Relaxed structures: SrFe2NAs

Films of SrFe2NAs with (100) faces were cut to different thicknesses. Each has the bulk's composition, and bare surfaces. Indices refer to the conventional cell of the ordered crystal (Cmcm). The in-plane lattice was held at the bulk's, and all atoms relaxed.

The (100) surface of SrFe2NAs (Cmcm), 3.9 Å film, relaxed in PBEsol:
20
Lattice="6.7891 0 0 0 10.5285 0 0 0 14.9296" pbc="T T F"
Sr 1.697 0.664 6.224
Sr 5.092 9.865 6.224
As 5.092 2.575 6.285
As 1.697 7.954 6.285
Fe 0.373 3.633 6.941
Fe 3.021 3.633 6.941
N 0 5.264 6.856
N 3.395 5.264 6.856
Fe 3.768 6.896 6.941
Fe 6.416 6.896 6.941
Fe 3.768 1.632 7.989
Fe 6.416 1.632 7.989
Fe 0.373 8.897 7.989
Fe 3.021 8.897 7.989
N 0 0 8.073
N 3.395 0 8.073
As 1.697 2.69 8.645
As 5.092 7.839 8.645
Sr 5.092 4.601 8.705
Sr 1.697 5.928 8.705

The (100) surface of SrFe2NAs (Cmcm), 3.9 Å film, relaxed in r2SCAN (doubtful: the cells may be in different spin or electronic states, so their differences needn't come from the stated change):
20
Lattice="6.8222 0 0 0 10.6169 0 0 0 14.9296" pbc="T T F"
Sr 1.706 0.683 6.177
Sr 5.117 9.934 6.177
As 5.117 2.57 6.265
As 1.706 8.046 6.265
N 0 5.308 6.913
N 3.411 5.308 6.913
Fe 0.372 3.671 6.962
Fe 3.039 3.671 6.962
Fe 3.783 6.946 6.962
Fe 6.45 6.946 6.962
N 0 0 8.017
N 3.411 0 8.017
Fe 3.783 1.638 7.967
Fe 6.45 1.638 7.967
Fe 0.372 8.979 7.967
Fe 3.039 8.979 7.967
As 1.706 2.738 8.665
As 5.117 7.879 8.665
Sr 5.117 4.625 8.752
Sr 1.706 5.991 8.752

The (100) surface of SrFe2NAs (Cmcm), 5.8 Å film, spin-polarized, relaxed in PBEsol:
30
Lattice="6.7891 0 0 0 10.5285 0 0 0 16.8591" pbc="T T F"
Sr 1.697 0.605 6.439
N 0 5.264 6.449
N 3.395 5.264 6.449
Sr 5.092 9.923 6.439
As 5.092 2.406 6.508
As 1.697 8.123 6.508
Fe 0.369 3.635 6.67
Fe 3.026 3.635 6.67
Fe 3.763 6.893 6.67
Fe 6.421 6.893 6.67
N 0 0 8.43
N 3.395 0 8.43
Fe 3.763 1.686 8.43
Fe 6.421 1.686 8.43
As 1.697 2.825 8.43
Sr 5.092 4.747 8.43
Sr 1.697 5.782 8.43
As 5.092 7.704 8.43
Fe 0.368 8.843 8.43
Fe 3.026 8.843 8.43
Fe 0.369 3.635 10.19
Fe 3.026 3.635 10.19
Fe 3.763 6.893 10.19
Fe 6.421 6.893 10.19
Sr 1.697 0.605 10.42
As 5.092 2.406 10.352
N 0 5.264 10.41
N 3.395 5.264 10.41
As 1.697 8.123 10.352
Sr 5.092 9.923 10.42

The (100) surface of SrFe2NAs (Cmcm), 5.8 Å film, spin-polarized, relaxed in r2SCAN (doubtful):
30
Lattice="6.8222 0 0 0 10.6169 0 0 0 16.8591" pbc="T T F"
As 5.117 2.421 6.237
As 1.706 8.196 6.237
Fe 0.372 3.601 6.516
Fe 3.039 3.601 6.516
N 0 5.308 6.529
N 3.411 5.308 6.529
Fe 3.783 7.016 6.516
Fe 6.45 7.016 6.516
Sr 1.706 0.542 6.551
Sr 5.117 10.075 6.551
N 0 0 8.43
N 3.411 0 8.43
Fe 3.887 1.858 8.43
Fe 6.347 1.858 8.43
As 1.706 2.885 8.43
Sr 5.117 4.81 8.43
Sr 1.706 5.806 8.43
As 5.117 7.732 8.43
Fe 0.475 8.759 8.43
Fe 2.936 8.759 8.43
Sr 1.706 0.542 10.308
Fe 0.372 3.601 10.343
Fe 3.039 3.601 10.343
N 0 5.308 10.331
N 3.411 5.308 10.331
Fe 3.783 7.016 10.343
Fe 6.45 7.016 10.343
Sr 5.117 10.075 10.308
As 5.117 2.421 10.622
As 1.706 8.196 10.622

The (100) surface of SrFe2NAs (Cmcm), 7.7 Å film, spin-polarized, relaxed in PBEsol:
40
Lattice="6.7891 0 0 0 10.5285 0 0 0 18.7887" pbc="T T F"
Sr 1.697 0.646 6.371
As 5.092 2.393 6.445
As 1.697 8.136 6.445
Sr 5.092 9.882 6.371
N 0 5.264 6.542
N 3.395 5.264 6.542
Fe 0.42 3.628 6.678
Fe 2.975 3.628 6.678
Fe 3.814 6.901 6.678
Fe 6.37 6.901 6.678
N 0 0 8.289
N 3.395 0 8.289
Fe 3.755 1.689 8.333
Fe 6.429 1.689 8.333
Fe 0.361 8.84 8.333
Fe 3.034 8.84 8.333
As 1.697 2.852 8.537
Sr 5.092 4.745 8.479
Sr 1.697 5.783 8.479
As 5.092 7.676 8.537
Sr 1.697 0.519 10.31
As 5.092 2.412 10.252
As 1.697 8.116 10.252
Sr 5.092 10.01 10.31
Fe 0.361 3.575 10.455
Fe 3.034 3.575 10.455
N 0 5.264 10.499
N 3.395 5.264 10.499
Fe 3.755 6.953 10.455
Fe 6.429 6.953 10.455
Fe 3.814 1.636 12.111
Fe 6.37 1.636 12.111
Fe 0.42 8.892 12.111
Fe 2.975 8.892 12.111
N 0 0 12.246
N 3.395 0 12.246
As 1.697 2.871 12.343
As 5.092 7.657 12.343
Sr 5.092 4.618 12.417
Sr 1.697 5.911 12.417

The (100) surface of SrFe2NAs (Cmcm), 7.7 Å film, spin-polarized, relaxed in r2SCAN (doubtful):
40
Lattice="6.8222 0 0 0 10.6169 0 0 0 18.7887" pbc="T T F"
As 5.117 2.483 6.097
As 1.706 8.134 6.097
Sr 1.706 0.574 6.345
Sr 5.117 10.043 6.345
Fe 0.35 3.623 6.584
Fe 3.061 3.623 6.584
Fe 3.761 6.994 6.584
Fe 6.473 6.994 6.584
N 0 5.308 6.676
N 3.411 5.308 6.676
N 0 0 8.132
N 3.411 0 8.132
Fe 3.875 1.836 8.211
Fe 6.359 1.836 8.211
Fe 0.463 8.781 8.211
Fe 2.948 8.781 8.211
As 1.706 2.876 8.439
As 5.117 7.741 8.439
Sr 5.117 4.844 8.615
Sr 1.706 5.773 8.615
Sr 1.706 0.465 10.174
Sr 5.117 10.152 10.174
As 5.117 2.432 10.35
As 1.706 8.184 10.35
Fe 0.463 3.473 10.578
Fe 2.948 3.473 10.578
Fe 3.875 7.144 10.578
Fe 6.359 7.144 10.578
N 0 5.308 10.656
N 3.411 5.308 10.656
N 0 0 12.112
N 3.411 0 12.112
Fe 3.761 1.685 12.205
Fe 6.473 1.685 12.205
Fe 0.35 8.932 12.205
Fe 3.061 8.932 12.205
Sr 5.117 4.735 12.444
Sr 1.706 5.882 12.444
As 1.706 2.826 12.691
As 5.117 7.791 12.691
